Relaxed structures: C2/m As2Te3(001) on Pmn21 Cu3AsS4(010)

3 cells of As2Te3(001) on 2 of Cu3AsS4(010), with [130] along [101]; the film is strained by +1.2% and +0.1% in the plane and −0.8% along its normal. The learned potential PET-MAD placed the film on the substrate, for up to three pairs of terminations. DFT then relaxed up to 6 Å on each side of the interface, with the rest of the substrate held and the rest of the film rigid, and the same atoms of each slab alone.

The interface (52 As, 48 Cu, 64 S and 54 Te atoms), relaxed in r2SCAN+rVV10:
218
Lattice="6.1074 7.3351 0 -6.1074 7.3351 0 0 0 67.2" pbc="T T F"
S 0.669 1.859 6.593
S 0.67 5.47 6.596
S 0.669 9.194 6.593
S 0.67 12.805 6.596
Cu -3.381 5.554 7.311
Cu 2.726 5.554 7.311
Cu -3.382 9.107 7.311
Cu 2.725 9.107 7.311
S -2.282 3.664 7.57
S -2.282 10.999 7.57
As -0.029 3.664 7.676
As -0.029 10.999 7.676
Cu -6.029 7.332 7.803
Cu 0.078 7.332 7.803
S -2.226 7.331 7.91
S 3.882 7.331 7.91
Cu 3.032 3.666 9.745
Cu 3.032 11.001 9.745
S 0.753 3.672 9.797
S 0.753 11.007 9.797
S -5.309 7.334 9.975
As -3.065 7.333 9.989
S 0.798 7.334 9.975
As 3.042 7.333 9.989
Cu -0.043 1.872 10.914
Cu -0.045 5.469 10.919
Cu -0.043 9.207 10.914
Cu -0.045 12.804 10.919
S -2.304 5.471 10.981
S 3.804 5.471 10.981
S -2.3 9.195 10.981
S 3.807 9.195 10.981
S 0.753 1.839 13.046
S 0.753 5.497 13.046
S 0.753 9.174 13.046
S 0.753 12.832 13.046
Cu -3.098 5.515 13.105
Cu 3.01 5.515 13.105
Cu -3.098 9.156 13.105
Cu 3.01 9.156 13.105
S -2.236 3.668 14.089
As 0.002 3.668 14.116
S -2.236 11.003 14.089
As 0.002 11.003 14.116
S -2.275 7.335 14.197
Cu -0.006 7.335 14.191
S 3.832 7.335 14.197
Cu 6.101 7.335 14.191
S 0.779 3.668 16.206
Cu 3.048 3.667 16.212
S 0.779 11.003 16.206
Cu 3.048 11.003 16.212
S -5.29 7.335 16.314
As -3.052 7.335 16.287
S 0.817 7.335 16.314
As 3.055 7.335 16.287
Cu -0.044 1.847 17.298
Cu -0.044 5.488 17.298
Cu -0.044 9.182 17.298
Cu -0.044 12.823 17.298
S -2.3 5.506 17.357
S 3.807 5.506 17.357
S -2.3 9.164 17.357
S 3.807 9.164 17.357
S 0.753 1.839 19.429
S 0.753 5.497 19.429
S 0.753 9.174 19.429
S 0.753 12.832 19.429
Cu -3.098 5.515 19.488
Cu 3.01 5.515 19.488
Cu -3.098 9.156 19.488
Cu 3.01 9.156 19.488
S -2.236 3.668 20.472
As 0.002 3.668 20.499
S -2.236 11.003 20.472
As 0.002 11.003 20.499
S -2.275 7.335 20.58
Cu -0.006 7.335 20.573
S 3.832 7.335 20.58
Cu 6.101 7.335 20.573
S 0.779 3.668 22.589
Cu 3.048 3.667 22.595
S 0.779 11.003 22.589
Cu 3.048 11.003 22.595
S -5.29 7.335 22.697
As -3.052 7.335 22.67
S 0.817 7.335 22.697
As 3.055 7.335 22.67
Cu -0.044 1.847 23.681
S -2.3 5.506 23.74
Cu -0.044 5.488 23.681
S 3.807 5.506 23.74
S -2.3 9.164 23.74
Cu -0.044 9.182 23.681
S 3.807 9.164 23.74
Cu -0.044 12.823 23.681
S 0.743 1.792 25.817
S 0.753 5.502 25.815
S 0.757 9.163 25.807
S 0.744 12.847 25.832
Cu -3.109 5.539 25.869
Cu 3.005 5.546 25.876
Cu -3.112 9.168 25.867
Cu 3.004 9.154 25.865
As -0.01 3.647 26.833
S -2.249 3.677 26.799
S -2.235 11.018 26.807
S -2.298 7.356 26.944
S 3.859 7.351 26.941
As 0.004 11.003 26.878
Cu -0.033 7.346 26.974
Cu -6.077 7.315 27.107
S 0.832 3.537 28.904
Cu -3.009 3.622 28.942
Cu -2.996 10.921 28.935
As 3.042 7.39 29.024
S 0.83 10.978 29
As -2.993 7.332 29.09
S 0.805 7.273 29.09
S -5.268 7.123 29.255
Cu -0.225 1.672 29.499
Cu -0.244 9.125 29.567
Cu 0.037 5.356 29.946
S -2.173 5.483 30.002
Cu -0.313 12.623 30.027
S 3.597 5.531 30.067
S 3.782 9.147 30.152
S -2.334 9.153 30.2
As 0.789 4.955 32.25
As -3.358 4.592 32.524
As -0.891 12.027 32.488
Te 0.851 7.342 33.224
Te -3.283 7.095 33.271
Te 5.042 7.169 33.27
Te 2.882 3.703 33.534
Te -1.108 3.681 33.731
Te 0.877 10.938 34.213
As 2.918 6.392 35.114
As -5.229 6.382 35.217
As -1.183 6.385 35.162
Te 0.884 1.538 36.29
Te 2.943 8.846 36.256
Te -1.222 8.851 36.277
Te -3.155 5.357 36.935
Te 0.879 5.38 36.856
Te -1.234 12.701 36.925
As -3.211 7.853 37.999
As 0.861 7.853 37.999
As 4.932 7.853 37.999
Te -1.17 3.234 39.449
Te -3.206 10.569 39.449
Te 0.866 10.569 39.449
Te -5.237 7.025 39.923
Te -1.165 7.025 39.923
Te 2.906 7.025 39.923
As 0.862 2.128 40.916
As -1.174 9.463 40.916
As 2.898 9.463 40.916
As -3.209 5.558 42.183
As 0.863 5.558 42.183
As -1.173 12.893 42.183
Te -3.205 7.994 43.199
Te 0.866 7.994 43.199
Te 4.938 7.994 43.199
Te -1.169 4.449 43.649
Te 2.903 4.449 43.649
Te 0.867 11.784 43.649
As -5.248 7.153 45.107
As -1.176 7.153 45.107
As 2.896 7.153 45.107
Te 0.866 2.345 46.185
Te -1.169 9.68 46.185
Te 2.902 9.68 46.185
Te -3.205 6.142 46.837
Te 0.867 6.142 46.837
Te 4.938 6.142 46.837
As -3.211 8.663 47.908
As 0.861 8.663 47.908
As 4.932 8.663 47.908
Te -1.17 4.044 49.357
Te 2.902 4.044 49.357
Te 0.866 11.379 49.357
Te -5.237 7.835 49.831
Te -1.165 7.835 49.831
Te 2.906 7.835 49.831
As 0.862 2.939 50.824
As -1.174 10.274 50.824
As 2.898 10.274 50.824
As -3.209 6.368 52.092
As 0.863 6.368 52.092
As 4.934 6.368 52.092
Te -1.17 1.47 53.108
Te -3.205 8.805 53.108
Te 0.866 8.805 53.108
Te -1.169 5.259 53.558
Te 2.903 5.259 53.558
Te 0.867 12.594 53.558
As -5.248 7.964 55.016
As -1.176 7.964 55.016
As 2.896 7.964 55.016
Te 0.867 3.14 56.098
Te -1.168 10.475 56.098
Te 2.903 10.475 56.098
Te -3.204 6.988 56.771
Te 0.868 6.988 56.771
Te 4.939 6.988 56.771
As -1.176 2.153 57.857
As -3.212 9.488 57.857
As 0.859 9.488 57.857
Te -1.158 4.894 59.203
Te 2.913 4.894 59.203
Te 0.878 12.229 59.203
Te 0.874 1.383 59.813
Te -1.162 8.718 59.813
Te 2.909 8.718 59.813
As -3.195 3.846 60.637
As 0.877 3.846 60.637
As -1.159 11.181 60.637

The strained slab of C2/m As2Te3(001) alone (36 As and 54 Te atoms), relaxed in r2SCAN+rVV10:
90
Lattice="6.1074 7.3351 0 -6.1074 7.3351 0 0 0 43.2" pbc="T T F"
As -3.188 4.665 7.511
As 0.885 4.663 7.511
As -1.15 12 7.512
Te -3.187 7.133 8.305
Te 0.885 7.131 8.305
Te 4.957 7.133 8.305
Te -1.152 3.649 8.992
Te 2.921 3.649 8.993
Te 0.885 10.983 8.994
As -5.226 6.385 10.255
As -1.154 6.385 10.255
As 2.918 6.385 10.255
Te 0.883 1.525 11.359
Te -1.153 8.86 11.359
Te 2.919 8.861 11.359
Te -3.189 5.379 11.994
Te 0.882 5.379 11.995
Te -1.153 12.714 11.995
As -3.195 7.873 13.091
As 0.876 7.873 13.091
As 4.948 7.873 13.091
Te -1.154 3.254 14.54
Te -3.19 10.589 14.54
Te 0.881 10.589 14.54
Te -5.221 7.045 15.014
Te -1.15 7.045 15.014
Te 2.922 7.045 15.014
As 0.877 2.148 16.007
As -1.158 9.483 16.007
As 2.913 9.483 16.007
As -3.193 5.578 17.275
As 0.879 5.578 17.275
As -1.157 12.913 17.275
Te -3.19 8.014 18.291
Te 0.882 8.014 18.291
Te 4.953 8.014 18.291
Te -1.153 4.469 18.741
Te 2.919 4.469 18.741
Te 0.883 11.804 18.741
As -5.232 7.173 20.199
As -1.16 7.173 20.199
As 2.911 7.173 20.199
Te 0.882 2.365 21.277
Te -1.154 9.7 21.277
Te 2.918 9.7 21.277
Te -3.189 6.162 21.929
Te 0.882 6.162 21.929
Te 4.954 6.162 21.929
As -3.195 8.683 22.999
As 0.876 8.683 22.999
As 4.948 8.683 22.999
Te -1.154 4.064 24.449
Te 2.917 4.064 24.449
Te 0.881 11.399 24.449
Te -5.221 7.855 24.922
Te -1.15 7.855 24.922
Te 2.922 7.855 24.922
As 0.877 2.959 25.916
As -1.158 10.294 25.916
As 2.913 10.294 25.916
As -3.193 6.388 27.183
As 0.878 6.388 27.183
As 4.95 6.388 27.183
Te -1.154 1.49 28.199
Te -3.19 8.825 28.199
Te 0.882 8.825 28.199
Te -1.153 5.279 28.649
Te 2.919 5.279 28.649
Te 0.883 12.614 28.649
As -5.232 7.984 30.107
As -1.16 7.984 30.107
As 2.911 7.984 30.107
Te 0.883 3.16 31.19
Te -1.153 10.495 31.19
Te 2.919 10.495 31.19
Te -3.188 7.008 31.863
Te 0.884 7.008 31.863
Te 4.955 7.008 31.863
As -1.161 2.173 32.949
As -3.197 9.508 32.949
As 0.875 9.508 32.949
Te -1.143 4.914 34.295
Te 2.929 4.913 34.295
Te 0.893 12.248 34.295
Te 0.889 1.403 34.905
Te -1.146 8.738 34.905
Te 2.925 8.738 34.905
As -3.179 3.866 35.728
As 0.892 3.866 35.728
As -1.143 11.201 35.728
